Relaxed crystal structures

Na4RhO4 (I4/m), relaxed in r2SCAN:
{"group": "I4/m", "cell": {"a": 7.113, "c": 4.678}, "sites": [["Na", "8h", 0.1954, 0.4065, 0], ["Rh", "2a", 0, 0, 0], ["O", "8h", 0.0848, 0.7452, 0]]}

Na6CeO5 (I4mm), relaxed in r2SCAN:
{"group": "I4mm", "cell": {"a": 7.877, "c": 5.467}, "sites": [["Na", "4b", 0, 0.5, 0], ["Na", "8c", 0.198, 0.198, 0.0981], ["Ce", "2a", 0, 0, 0.6581], ["O", "2a", 0, 0, 0.253], ["O", "8d", 0.2731, 0, 0.7565]]}

Na6CeO5 (Cmcm), relaxed in r2SCAN:
{"group": "Cmcm", "cell": {"a": 10.936, "b": 5.611, "c": 11.121}, "sites": [["Na", "8e", 0.2261, 0, 0], ["Na", "8f", 0, 0.6867, 0.0561], ["Na", "8g", 0.1997, 0.6311, 0.25], ["Ce", "4c", 0, 0.2042, 0.25], ["O", "4c", 0, 0.8065, 0.25], ["O", "16h", 0.1392, 0.2959, 0.1137]]}

Na6PbO5 (I4mm), relaxed in r2SCAN:
{"group": "I4mm", "cell": {"a": 7.711, "c": 5.523}, "sites": [["Na", "4b", 0, 0.5, 0], ["Na", "8c", 0.1987, 0.1987, 0.0979], ["Pb", "2a", 0, 0, 0.6577], ["O", "2a", 0, 0, 0.2749], ["O", "8d", 0.2724, 0, 0.7604]]}
